Relaxed structures from a DFT study of an O vacancy near the interface of amorphous HfO2 on amorphous InGa3Zn2O8

They can include metastable forms and reference structures, such as a clean host or a free molecule. Learned potentials proposed many of the starting structures, and made any amorphous part.

A periodic cell (Ga30Hf40In10O159Zn20, charge +1, net moment 1 μB), relaxed in r2SCAN:
259
Lattice="11 0 0 0 11 0 0 0 25.96" pbc="T T T"
O 8.095 1.179 0.005
Ga 0.836 4.816 0.094
O 5.705 8.742 0.256
O 0.603 1.194 0.355
Ga 1.648 9.226 0.394
O 0.457 7.819 0.556
O 4.094 10.964 0.623
O 4.293 5.694 0.724
O 9.921 5.718 0.698
O 3.201 8.28 0.875
Zn 4.63 1.82 1.006
In 9.569 2.329 1.121
O 7.772 9.598 1.238
O 7.127 5.911 1.637
Zn 7.316 0.456 1.664
Zn 6.961 7.867 1.67
In 9.838 9.683 1.724
O 1.479 5.324 1.76
Ga 4.524 9.519 1.797
Zn 5.584 4.715 1.924
O 0.975 10.177 1.866
Ga 1.311 1.165 2.1
O 3.019 1.851 2.223
Ga 0.092 6.837 2.153
O 9.224 0.621 2.42
O 5.543 2.827 2.407
O 9.344 7.69 2.381
O 8.446 3.538 2.453
Ga 8.742 5.372 2.522
In 3.19 6.677 2.465
O 0.151 2.621 2.557
O 5.197 7.917 2.8
O 5.844 10.964 2.869
Ga 0.676 4.231 3.183
O 1.437 7.676 3.156
O 3.369 9.848 3.321
O 4.265 5.05 3.404
O 10.432 5.523 3.391
Zn 3.55 3.197 3.523
Zn 4.014 0.62 3.584
Zn 7.099 2.787 3.602
Ga 1.465 9.503 3.67
O 1.153 0.561 3.999
O 10.322 9.561 4.036
O 8.067 6.06 4.227
In 10.042 0.633 4.412
O 1.925 3.959 4.438
Ga 6.787 10.676 4.439
In 9.051 7.915 4.475
Ga 5.406 7.982 4.646
O 7.093 8.886 4.652
O 7.989 1.101 4.836
O 3.502 7.088 4.849
O 3.713 1.809 5.067
O 6.356 3.714 5.141
Ga 4.301 5.431 5.194
Ga 7.332 5.168 5.601
O 1.674 9.393 5.593
O 5.851 6.401 5.744
In 1.939 0.871 5.942
O 5.911 0.263 5.954
Ga 2.807 8.114 6.21
Zn 4.88 2.803 6.262
Ga 1.786 4.14 6.267
O 9.713 7.948 6.448
O 4.678 8.703 6.398
O 10.798 0.356 6.495
O 3.683 4.433 6.563
Ga 7.467 1.221 6.737
Zn 10.997 9.358 6.679
O 0.567 5.326 6.751
O 1.483 2.53 7.108
Ga 4.869 10.392 7.156
O 8.136 5.276 7.275
O 8.927 2.293 7.387
O 3.142 10.933 7.427
Zn 5.596 7.259 7.49
O 6.227 2.393 7.564
Ga 8.964 6.889 7.705
O 8.316 10.749 7.706
O 2.228 7.65 7.865
Ga 9.852 0.822 8.083
Zn 0.996 6.104 8.338
O 7.346 7.739 8.259
In 7.823 3.601 8.617
O 0.493 9.783 8.623
O 5.813 10.473 8.7
Zn 1.775 2.598 8.939
Ga 7.491 9.534 8.886
Ga 2.28 10.261 8.924
O 4.646 6.577 9.03
O 10.241 6.847 9.116
Zn 5.502 1.585 9.202
O 3.825 2.904 9.162
Ga 4.248 4.657 9.548
Ga 2.966 7.433 9.601
O 2.416 5.572 9.759
O 3.55 9.204 9.772
O 1.993 0.757 9.929
O 6.188 4.624 9.867
O 9.942 1.067 9.959
O 7.245 2.058 10.02
Ga 10.793 8.769 10.015
O 9.022 9.334 10.096
In 6.426 6.729 10.295
O 8.97 4.159 10.404
O 6.523 8.911 10.542
Ga 9.639 5.87 10.637
O 1.327 7.858 10.645
O 1.285 3.147 10.726
Ga 4.973 9.993 10.759
O 4.913 0.82 10.863
Ga 8.364 0.998 10.998
Zn 0.493 0.497 11.073
In 3.28 2.011 11.192
O 8.287 6.911 11.186
Zn 7.164 3.536 11.458
O 3.752 4.179 11.503
Ga 1.881 4.821 11.493
O 0.009 5.315 11.712
Ga 8.079 8.862 11.706
O 5.118 6.788 11.934
O 0.114 9.673 11.883
In 10.242 3.197 12.001
O 7.868 10.722 12.224
O 8.305 2.184 12.485
Ga 1.147 8.098 12.526
O 4.691 9.527 12.493
Ga 4.83 5.159 12.607
O 10.989 1.373 12.757
O 2.807 0.979 12.932
O 2.159 6.369 12.853
O 6.335 4.213 13.02
Zn 5.785 8.155 13.25
O 1.439 3.788 13.264
O 10.639 7.416 13.437
O 7.684 8.274 13.38
Zn 10.373 10.523 13.447
Zn 3.483 10.281 13.647
O 9.804 4.182 13.875
Hf 0.297 5.54 13.893
Hf 7.437 0.868 14.085
Hf 1.554 1.988 14.086
O 2.146 8.67 14.07
O 4.335 5.243 14.419
Zn 8.974 7.459 14.539
O 5.729 2.07 14.711
Hf 3.211 6.95 14.721
O 8.959 10.752 14.749
O 4.951 7.955 14.988
O 0.596 10.928 15.042
Hf 5.838 4.05 15.056
O 6.154 10.656 15.256
O 8.444 2.193 15.359
O 1.706 5.662 15.383
O 2.995 2.419 15.51
O 3.347 10.585 15.548
O 0.321 2.36 15.687
O 7.413 5.092 15.655
O 10.128 5.968 15.65
Hf 9.226 4.097 15.885
Hf 9.964 0.93 16.107
Hf 4.621 1.018 16.118
O 7.966 7.927 16.122
Hf 1.591 9.523 16.126
Hf 6.18 8.911 16.414
O 2.701 7.691 16.599
O 0.025 8.163 16.648
O 5.458 4.021 17.054
Hf 0.75 6.271 17.081
Hf 1.835 3.029 17.153
O 10.991 4.147 17.152
O 10.184 10.441 17.468
O 5.989 1.261 17.598
O 5.498 7.23 17.569
Hf 9.168 8.584 17.641
O 8.476 4.347 17.826
Hf 6.831 5.652 17.798
O 7.538 9.784 17.831
O 3.538 1.924 17.893
O 9.533 1.889 17.897
O 4.965 9.765 17.902
O 2.206 10.074 17.888
O 2.237 4.862 18.01
Hf 3.693 8.123 18.436
O 1.079 1.74 18.487
O 8.233 6.949 18.641
Hf 5.316 2.868 18.804
O 10.775 5.803 18.88
Hf 10.058 3.692 18.977
O 1.657 7.537 18.975
Hf 10.09 0.441 19.248
Hf 6.429 10.958 19.185
Hf 2.715 0.507 19.285
O 6.128 4.804 19.47
O 10.137 8.508 19.47
O 3.851 6.488 19.686
O 6.956 2.157 19.813
Hf 1.796 5.639 19.904
O 4.676 0.939 19.978
O 3.277 9.442 20.091
O 0.812 10.817 20.142
O 8.365 10.826 20.107
O 0.783 3.883 20.28
Hf 9.466 6.643 20.256
O 4.228 3.432 20.44
O 9.895 2.099 20.46
O 8.992 4.645 20.538
Hf 0.983 8.812 20.519
O 6.154 9.648 20.782
O 2.402 1.584 21.109
Hf 4.745 5.312 21.18
O 0.354 6.774 21.242
Hf 7.579 3.314 21.332
Hf 0.603 2.272 21.521
O 8.21 7.599 21.529
O 2.65 5.55 21.72
Hf 4.402 9.031 21.849
O 10.294 9.521 21.834
Hf 8.092 9.611 21.752
Hf 4.225 1.983 21.996
O 5.232 7.135 22.044
O 6.669 4.969 22.062
O 2.271 8.402 22.101
O 6.226 2.139 22.529
O 4.317 10.933 22.501
O 8.667 2.77 22.948
O 4.244 3.946 22.911
Hf 1.585 6.715 23.028
O 0.509 3.411 23.133
Hf 7.065 6.796 23.091
O 0.402 0.91 23.185
O 6.797 8.852 23.285
O 8.636 10.598 23.472
O 8.963 5.948 23.56
Hf 10.709 10.086 23.704
O 0.205 8.095 23.807
O 3.174 1.633 23.999
Hf 9.699 4.155 23.977
O 4.112 8.84 23.976
O 3.047 6.267 24.362
Hf 7.004 2.114 24.465
O 0.347 5.686 24.471
Hf 3.943 10.782 24.537
O 5.775 5.968 24.588
O 6.057 0.214 24.721
Hf 1.279 2.043 24.679
Hf 4.079 4.409 24.804
O 1.805 10.215 24.823
O 7.917 7.524 25.145
Hf 7.497 9.709 25.076
O 8.026 3.812 25.178
Hf 9.967 7.232 25.164
O 5.375 2.933 25.433
Hf 4.455 7.399 25.358
O 2.295 3.733 25.459
O 9.696 9.449 25.451
O 10.679 3.353 25.585
Zn 7.381 5.51 25.74

A periodic cell (Ga30Hf40In10O159Zn20), relaxed in r2SCAN:
259
Lattice="11 0 0 0 11 0 0 0 25.96" pbc="T T T"
O 6.199 8.388 0.001
Ga 0.823 4.814 0.194
O 0.626 1.347 0.436
Ga 1.737 9.355 0.553
O 4.206 0.018 0.688
O 4.45 5.74 0.747
O 10.195 5.808 0.931
O 0.383 8.104 0.896
O 3.37 8.453 0.909
Zn 4.651 1.93 1.028
In 9.726 2.368 1.102
O 7.652 9.963 1.279
Zn 7.208 0.825 1.671
O 1.761 5.472 1.697
O 7.096 5.772 1.684
Zn 6.974 7.982 1.776
In 9.747 9.746 1.776
O 1.042 10.363 1.966
O 6.184 2.61 2.128
Zn 5.593 4.555 2.095
Ga 4.441 9.767 2.092
Ga 1.371 1.29 2.193
O 3.087 2.094 2.282
Ga 0.462 6.723 2.285
O 8.872 7.75 2.313
O 9.351 0.794 2.473
O 0.515 3.033 2.493
Ga 8.79 5.685 2.486
In 3.42 6.736 2.458
O 8.901 3.683 2.724
O 5.195 8.076 2.839
O 5.734 0.044 2.986
Zn 2.385 3.862 3.033
O 1.676 7.797 3.167
O 4.154 4.902 3.426
O 10.465 5.801 3.53
O 3.312 10.149 3.503
Zn 4.034 1.002 3.718
Zn 7.399 2.76 3.661
Ga 1.492 9.593 3.72
Ga 10.487 3.887 3.836
O 10.295 9.516 3.924
O 1.083 0.749 4.094
O 8.067 6.025 4.272
In 10.032 0.554 4.524
In 9.021 7.879 4.487
Ga 6.715 10.623 4.471
Ga 5.415 7.86 4.715
O 7.073 8.856 4.682
O 7.999 0.976 4.869
O 1.956 4.499 4.93
O 3.521 7.033 4.87
O 6.516 3.536 5.126
O 3.617 1.912 5.29
Ga 3.647 5.201 5.284
Ga 7.19 5.143 5.581
O 1.616 9.358 5.606
O 5.825 6.369 5.72
O 5.878 0.243 5.98
Ga 0.464 3.99 6.029
In 1.899 1.041 6.058
Zn 4.959 2.852 6.228
Ga 2.811 8.116 6.184
O 9.725 7.915 6.432
O 4.644 8.7 6.394
O 10.806 0.277 6.555
Ga 7.438 1.135 6.778
Zn 0.031 9.269 6.775
O 4.167 4.554 6.935
O 10.806 5.295 7.143
O 1.144 2.669 7.155
O 8.04 5.178 7.237
Ga 4.819 10.375 7.178
O 8.912 2.216 7.395
Zn 5.714 7.221 7.428
O 3.082 10.925 7.439
O 6.222 2.313 7.591
Ga 9.269 6.54 7.554
O 8.314 10.666 7.713
O 2.155 7.487 7.767
Ga 9.824 0.753 8.116
O 7.438 7.601 8.253
Zn 1.016 5.953 8.386
In 7.78 3.554 8.595
O 0.49 9.723 8.669
O 5.826 10.387 8.685
Ga 4.282 4.656 8.846
Zn 1.728 2.699 8.931
O 4.625 6.641 8.926
Ga 7.511 9.379 8.852
Ga 2.248 10.287 8.962
Zn 5.459 1.567 9.21
O 3.747 2.885 9.169
O 10.253 6.853 9.193
Ga 2.953 7.395 9.521
O 6.104 4.586 9.63
O 2.441 5.493 9.661
O 3.519 9.176 9.694
O 1.926 0.796 9.913
O 9.903 1.005 9.97
O 7.21 2.03 10.044
Ga 10.769 8.67 10.027
O 9.005 9.288 10.135
In 6.401 6.634 10.2
O 8.917 4.136 10.402
O 6.494 8.818 10.512
O 1.37 7.809 10.633
O 1.148 3.155 10.711
Ga 9.59 5.846 10.661
Ga 4.965 9.92 10.703
O 4.84 0.744 10.807
Ga 8.325 0.935 10.997
Zn 0.467 0.448 11.084
In 3.26 2 11.181
O 8.21 6.835 11.223
Ga 1.868 4.793 11.431
Zn 7.182 3.484 11.456
O 3.562 4.015 11.718
O 0.003 5.327 11.697
Ga 8.014 8.788 11.701
O 5.099 6.699 11.862
O 0.124 9.612 11.862
In 10.255 3.158 11.997
O 7.759 10.67 12.203
O 4.646 9.445 12.44
O 8.318 2.119 12.48
Ga 4.756 5.074 12.524
Ga 1.158 8.043 12.513
O 10.95 1.293 12.767
O 2.765 0.916 12.902
O 2.137 6.319 12.854
O 6.279 4.148 12.951
Zn 5.731 8.052 13.203
O 1.286 3.707 13.305
O 10.622 7.41 13.432
O 7.636 8.24 13.398
Zn 10.363 10.424 13.442
Zn 3.477 10.232 13.623
O 9.717 4.197 13.813
Hf 0.266 5.513 13.874
Hf 7.407 0.807 14.059
Hf 1.521 1.916 14.081
O 2.139 8.626 14.066
O 4.332 5.235 14.382
Zn 8.936 7.424 14.55
O 5.705 2.021 14.668
Hf 3.194 6.905 14.718
O 8.926 10.685 14.718
Hf 5.796 4.015 15.007
O 4.931 7.931 14.974
O 0.549 10.837 15.042
O 8.429 2.135 15.329
O 6.131 10.619 15.275
O 1.672 5.644 15.383
O 2.974 2.398 15.488
O 3.321 10.562 15.533
O 7.368 5.065 15.59
O 10.086 5.946 15.624
O 0.313 2.255 15.713
Hf 9.168 4.062 15.812
Hf 9.92 0.853 16.095
Hf 4.596 0.999 16.09
Hf 1.573 9.467 16.13
O 7.939 7.867 16.165
Hf 6.161 8.862 16.421
O 2.692 7.665 16.605
O 10.994 8.117 16.695
O 5.422 3.928 16.997
Hf 1.803 2.994 17.131
O 10.957 4.128 17.085
Hf 0.689 6.217 17.084
O 10.111 10.382 17.485
O 5.929 1.201 17.604
O 5.466 7.177 17.552
O 8.44 4.268 17.725
Hf 9.129 8.489 17.732
Hf 6.847 5.623 17.781
O 9.493 1.832 17.877
O 3.482 1.887 17.883
O 4.941 9.697 17.943
O 7.492 9.7 17.895
O 2.15 10.085 17.884
O 2.182 4.814 18.024
Hf 3.675 8.073 18.431
O 1.026 1.766 18.527
O 8.229 6.841 18.685
Hf 5.26 2.844 18.778
Hf 10.036 3.642 18.908
O 10.74 5.764 18.917
O 1.636 7.506 18.986
Hf 10.041 0.407 19.24
Hf 6.379 10.926 19.201
Hf 2.653 0.498 19.296
O 6.058 4.767 19.401
O 10.115 8.437 19.543
O 3.816 6.449 19.671
O 6.89 2.093 19.793
Hf 1.759 5.609 19.919
O 4.602 0.923 19.986
O 3.228 9.411 20.098
O 8.332 10.802 20.118
O 0.749 10.783 20.167
O 0.714 3.883 20.332
O 8.845 4.521 20.293
O 4.169 3.433 20.421
Hf 9.437 6.5 20.446
O 9.843 2.069 20.451
Hf 0.95 8.767 20.506
O 6.104 9.734 20.914
O 2.338 1.585 21.128
Hf 4.714 5.315 21.163
Hf 7.578 3.248 21.279
O 0.376 6.783 21.275
O 8.025 7.675 21.326
Hf 0.534 2.266 21.528
O 2.634 5.585 21.746
Hf 8.057 9.623 21.792
Hf 4.34 9.04 21.866
O 10.237 9.451 21.93
Hf 4.185 1.994 21.98
O 6.606 4.897 21.976
O 5.251 7.171 22.012
O 2.246 8.43 22.154
O 6.195 2.133 22.513
O 9.1 5.722 22.526
O 4.216 10.956 22.536
O 8.678 2.77 22.919
O 4.204 3.947 22.895
Hf 7.184 6.676 22.95
O 0.463 3.444 23.134
Hf 1.585 6.752 23.069
O 0.383 0.916 23.237
O 7.076 8.723 23.446
O 8.621 10.734 23.483
Hf 10.622 10.127 23.732
Hf 9.646 4.319 23.836
O 3.133 1.697 24.024
O 0.308 8.189 23.995
O 4.201 8.914 24.024
Hf 7.05 2.213 24.413
O 3.039 6.335 24.413
O 0.258 5.765 24.518
O 5.72 5.953 24.459
Hf 3.89 10.853 24.571
O 6.041 0.308 24.726
Hf 1.244 2.137 24.679
Hf 4.086 4.463 24.771
O 8.357 6.725 24.771
O 7.971 3.976 24.983
O 1.861 10.311 24.962
Hf 7.442 9.909 25.114
O 5.369 3 25.424
Hf 10.134 7.327 25.392
Hf 4.553 7.44 25.359
O 10.616 3.466 25.54
O 2.276 3.801 25.457
O 9.553 9.413 25.487
Zn 7.144 5.503 25.777
O 8.181 1.353 25.909

A periodic cell (Ga30Hf40In10O159Zn20, charge +2), relaxed in HSE06:
259
Lattice="11 0 0 0 11 0 0 0 25.96" pbc="T T T"
Ga 1.075 4.793 0.005
O 5.656 8.757 0.263
O 0.598 1.196 0.415
Ga 1.627 9.189 0.375
O 0.442 7.765 0.544
O 4.081 0.01 0.625
O 9.557 5.864 0.675
O 4.242 5.712 0.778
O 3.187 8.297 0.881
Zn 4.572 1.871 1.018
In 9.641 2.272 1.101
O 7.776 9.525 1.172
Zn 7.344 0.385 1.609
In 9.844 9.702 1.582
O 1.407 5.322 1.732
O 7.024 5.923 1.665
Zn 6.865 7.865 1.658
Ga 4.526 9.561 1.779
O 0.96 10.102 1.883
Zn 5.498 4.701 1.963
Ga 1.323 1.136 2.148
Ga 0.108 6.912 2.195
O 2.998 1.893 2.293
O 8.522 3.545 2.337
O 9.281 0.54 2.393
O 5.573 2.819 2.384
Ga 8.697 5.381 2.433
In 3.208 6.674 2.457
O 9.519 7.89 2.532
O 0.123 2.555 2.676
O 5.141 7.901 2.813
O 5.911 10.92 2.849
Ga 0.57 4.232 3.124
O 1.497 7.689 3.177
O 10.376 5.561 3.317
O 3.453 9.939 3.318
Zn 7.185 2.737 3.412
O 4.159 4.984 3.49
Zn 4.173 0.708 3.647
Ga 1.645 9.517 3.649
Zn 3.353 3.185 3.706
O 1.107 0.45 3.964
O 8.019 6.035 4.188
In 10.017 0.663 4.418
Ga 6.873 10.622 4.428
O 1.707 4.122 4.521
O 7.956 1.14 4.637
In 8.997 7.863 4.553
Ga 5.37 7.931 4.656
O 7.028 8.829 4.695
O 10.02 9.633 4.662
O 3.493 7.163 4.872
O 3.618 1.815 5.118
O 6.762 3.467 5.174
Ga 4.136 5.468 5.25
Ga 7.338 5.122 5.575
O 1.698 9.459 5.577
O 5.794 6.271 5.733
O 5.885 0.357 5.805
In 1.909 0.677 5.924
Ga 7.009 1.914 6.225
Ga 1.639 4.027 6.321
Ga 2.807 8.206 6.252
O 9.858 7.527 6.419
O 4.719 8.678 6.421
O 10.776 0.678 6.471
O 3.436 4.596 6.621
Zn 10.556 9.447 6.636
O 1.93 2.369 7.098
Zn 3.986 2.682 7.057
Ga 5.014 10.39 7.084
O 8.07 5.167 7.282
O 8.475 2.158 7.379
O 3.277 10.885 7.409
Zn 5.594 7.188 7.488
O 5.856 2.526 7.583
O 0.514 4.486 7.644
O 8.816 10.158 7.607
Ga 8.928 6.756 7.735
O 2.229 7.446 7.783
Ga 9.587 0.792 7.944
O 7.342 7.617 8.279
Zn 0.897 6.151 8.371
O 0.585 9.686 8.526
O 6.124 10.473 8.501
In 7.654 3.604 8.69
Ga 7.649 9.41 8.829
Zn 1.415 3.027 8.867
Ga 2.3 10.337 8.893
O 4.627 6.589 9.042
Zn 5.668 1.366 9.119
O 3.612 3.07 9.104
O 10.171 6.789 9.141
Ga 4.184 4.721 9.627
Ga 2.918 7.441 9.565
O 3.553 9.188 9.676
O 1.866 0.801 9.846
O 9.792 1.041 9.837
O 6.123 4.649 9.92
O 2.411 5.628 9.862
Ga 10.833 8.874 10.006
O 7.155 2.093 10.1
O 9.039 9.272 10.183
In 6.372 6.739 10.335
O 8.901 4.165 10.418
O 6.494 8.909 10.498
O 4.719 0.704 10.59
O 1.302 7.886 10.629
Ga 9.572 5.878 10.673
O 1.161 3.196 10.753
Ga 4.923 9.914 10.772
Zn 0.382 0.588 10.984
Ga 8.33 1.031 11.008
In 3.177 2.008 10.992
O 8.209 6.893 11.23
Zn 7.178 3.585 11.53
O 3.707 4.142 11.524
Ga 1.842 4.848 11.541
O 10.947 5.352 11.748
Ga 8.017 8.885 11.717
O 0.156 9.733 11.853
O 5.069 6.764 11.966
In 10.231 3.244 12.059
O 7.767 10.763 12.204
O 8.343 2.2 12.491
Ga 1.132 8.122 12.513
O 4.646 9.523 12.497
Ga 4.782 5.125 12.626
O 0.023 1.41 12.734
O 2.862 1.08 12.846
O 2.115 6.395 12.861
O 6.298 4.22 13.064
O 1.412 3.839 13.28
Zn 5.742 8.146 13.263
O 10.623 7.472 13.447
O 7.636 8.323 13.386
Zn 10.451 10.567 13.439
Zn 3.429 10.351 13.602
O 9.786 4.216 13.904
Hf 0.267 5.589 13.915
Hf 7.457 0.87 14.106
Hf 1.615 2.033 14.053
O 2.144 8.689 14.054
O 4.297 5.245 14.43
Zn 8.964 7.537 14.521
Hf 3.199 6.968 14.715
O 9.001 10.775 14.718
O 5.765 2.08 14.751
O 4.949 7.947 15.006
O 0.619 10.922 15.037
Hf 5.794 4.057 15.092
O 6.178 10.663 15.263
O 8.493 2.196 15.369
O 1.694 5.699 15.382
O 3.045 2.448 15.496
O 3.346 10.617 15.514
O 0.402 2.336 15.685
O 7.38 5.087 15.691
O 10.124 5.984 15.675
Hf 9.204 4.123 15.902
Hf 10.005 0.941 16.098
Hf 4.641 1.007 16.128
O 7.986 7.941 16.123
Hf 1.614 9.522 16.12
Hf 6.192 8.907 16.413
O 2.716 7.705 16.593
O 0.045 8.171 16.661
Hf 1.855 3.02 17.144
O 5.448 4.037 17.091
O 10.993 4.135 17.141
Hf 0.752 6.268 17.087
O 10.177 10.448 17.465
O 6.01 1.268 17.61
O 5.521 7.243 17.586
Hf 9.184 8.585 17.643
O 8.483 4.349 17.846
Hf 6.835 5.648 17.818
O 7.542 9.77 17.832
O 3.555 1.906 17.882
O 9.571 1.894 17.898
O 4.971 9.781 17.873
O 2.24 10.064 17.882
O 2.231 4.856 18.005
Hf 3.707 8.127 18.432
O 1.107 1.738 18.494
O 8.248 6.947 18.648
Hf 5.332 2.858 18.815
O 10.796 5.782 18.893
Hf 10.081 3.686 18.978
O 1.677 7.522 18.97
Hf 10.117 0.449 19.243
Hf 6.446 10.949 19.165
Hf 2.722 0.498 19.279
O 6.139 4.793 19.493
O 10.155 8.482 19.468
O 3.864 6.476 19.682
O 6.964 2.157 19.84
Hf 1.817 5.63 19.901
O 4.685 0.933 19.985
O 3.309 9.425 20.09
O 0.835 10.79 20.116
O 8.384 10.817 20.088
Hf 9.483 6.628 20.25
O 0.798 3.882 20.306
O 4.226 3.417 20.432
O 9.935 2.09 20.47
O 9.009 4.633 20.54
Hf 1.001 8.795 20.504
O 6.172 9.619 20.739
O 2.407 1.561 21.125
Hf 4.76 5.294 21.158
O 0.378 6.765 21.243
Hf 7.602 3.314 21.349
Hf 0.627 2.289 21.544
O 8.237 7.575 21.555
O 2.67 5.543 21.722
Hf 8.093 9.587 21.71
Hf 4.443 9.013 21.848
O 10.317 9.505 21.808
Hf 4.254 1.941 21.966
O 6.678 4.962 22.079
O 5.228 7.101 22.064
O 2.297 8.386 22.088
O 6.252 2.134 22.546
O 4.362 10.906 22.51
O 4.262 3.905 22.886
O 8.698 2.775 22.968
Hf 1.607 6.723 23.012
Hf 7.059 6.792 23.084
O 0.403 0.9 23.204
O 0.545 3.378 23.205
O 6.732 8.875 23.211
O 8.643 10.547 23.439
O 8.976 5.912 23.584
Hf 10.722 10.062 23.664
O 0.237 8.084 23.804
O 3.177 1.578 23.984
Hf 9.726 4.138 24.044
O 4.085 8.815 23.988
O 3.034 6.224 24.396
Hf 7.035 2.101 24.465
O 0.355 5.685 24.524
Hf 3.974 10.763 24.539
O 5.777 5.951 24.637
O 6.073 0.204 24.732
Hf 1.313 1.987 24.694
Hf 4.177 4.399 24.745
O 1.79 10.235 24.848
O 7.879 7.571 25.016
Hf 7.487 9.684 25.006
Hf 9.934 7.216 25.13
O 8.049 3.77 25.196
O 5.4 2.919 25.422
Hf 4.432 7.384 25.37
O 9.706 9.428 25.409
O 2.423 3.648 25.456
O 10.765 3.419 25.673
Zn 7.481 5.505 25.787
O 8.147 1.153 25.956
